Relaxed surfaces of Si3N6Ta2 (R-3m)

Miller indices refer to the conventional cell with roughly a = 2.9 Å, c = 45.0 Å. A slab's termination, or an adsorbate's site, needn't be the most stable one. Unless it was free, the lattice is the bulk crystal's, which may come from another functional.

A (0001) slab (6 N, 3 Si and 2 Ta atoms), relaxed in r2SCAN:
11
Lattice="2.893 0 0 -1.4465 2.5054 0 0 0 27.1818" pbc="T T F"
N 0 0 7.449
Si 1.446 0.835 7.943
N 1.446 0.835 9.678
Ta 0 1.67 10.95
N 1.446 0.835 12.593
Si 0 0 13.591
N 0 1.67 14.588
Ta 1.446 0.835 16.231
N 0 1.67 17.504
Si 0 1.67 19.239
N 0 0 19.733
